Relaxed point defects in CaHf7S12 (C2)

Each is one defect in a periodic cell, named by the atoms that it adds and removes. Nearby atoms may have rearranged, and its site needn't be the most stable one. Unless it was free, the lattice is the bulk crystal's, which may come from another functional.

One interstitial He atom (Ca3HeHf21S36), relaxed in r2SCAN with the lattice free:
61
Lattice="-10.8649 0 5.0143 10.7612 0 -15.2591 21.7818 -11.085 -4.9062" pbc="T T T"
He 23.487 -7.395 -17.693
S 25.374 -9.335 -17.562
S 19.875 -7.181 -15.214
Hf 18.054 -5.428 -15.186
S 16.235 -3.656 -15.233
Ca 21.634 -9.209 -15.113
S 18.092 -9.241 -12.778
S 14.558 -5.498 -12.66
Hf 8.923 -3.543 -12.686
S 10.789 -1.832 -12.688
Hf 5.503 -0.054 -12.686
Hf 8.826 -0.116 -12.69
Hf 16.276 -7.494 -12.635
S 18.044 -5.541 -12.636
S 21.784 -9.308 -12.435
S 12.563 -3.57 -10.17
Hf 7.189 -1.777 -10.172
S 1.723 -0.112 -10.24
S 5.314 -0.07 -10.165
Ca 18.106 -9.167 -10.064
S 12.685 -7.287 -10.084
S 16.237 -7.207 -10.127
S 9.008 -3.656 -10.124
Hf 10.991 -5.424 -10.047
Hf 14.336 -5.373 -10.036
S 14.428 -9.308 -7.692
Hf 5.455 -3.543 -7.657
S 3.589 -1.832 -7.655
Hf 5.552 -0.116 -7.654
Hf 1.757 -0.028 -7.665
Hf 12.674 -7.363 -7.556
S 10.817 -5.553 -7.558
S 7.303 -1.953 -7.568
S 18.12 -9.241 -7.349
S -1.801 -0.07 -5.164
Hf 11.012 -5.373 -5.076
S 5.448 -3.688 -5.054
Hf 3.584 -2.012 -5.061
S 1.79 -0.112 -5.089
Ca 14.578 -9.209 -5.014
S 12.662 -7.287 -5.029
S 9.11 -7.207 -4.985
Hf 7.241 -5.457 -5.049
S 9.034 -3.688 -5.044
S 10.838 -9.335 -2.565
S 0.016 -1.834 -2.576
Hf -1.989 -0.054 -2.643
Hf 9.072 -7.494 -2.478
S 3.665 -5.553 -2.54
S 7.303 -5.541 -2.476
S 10.789 -5.498 -2.453
Hf 1.809 -3.781 -2.542
S 3.601 -1.834 -2.508
Hf 1.809 -0.036 -2.542
Hf 3.491 -5.424 -0.052
S -5.43 -0.184 -0.055
Hf 0.033 -2.012 -0.023
S -1.818 -0.184 -0.015
S 5.472 -7.181 0.102
S 1.92 -3.57 0.072
S -3.686 -1.953 2.483
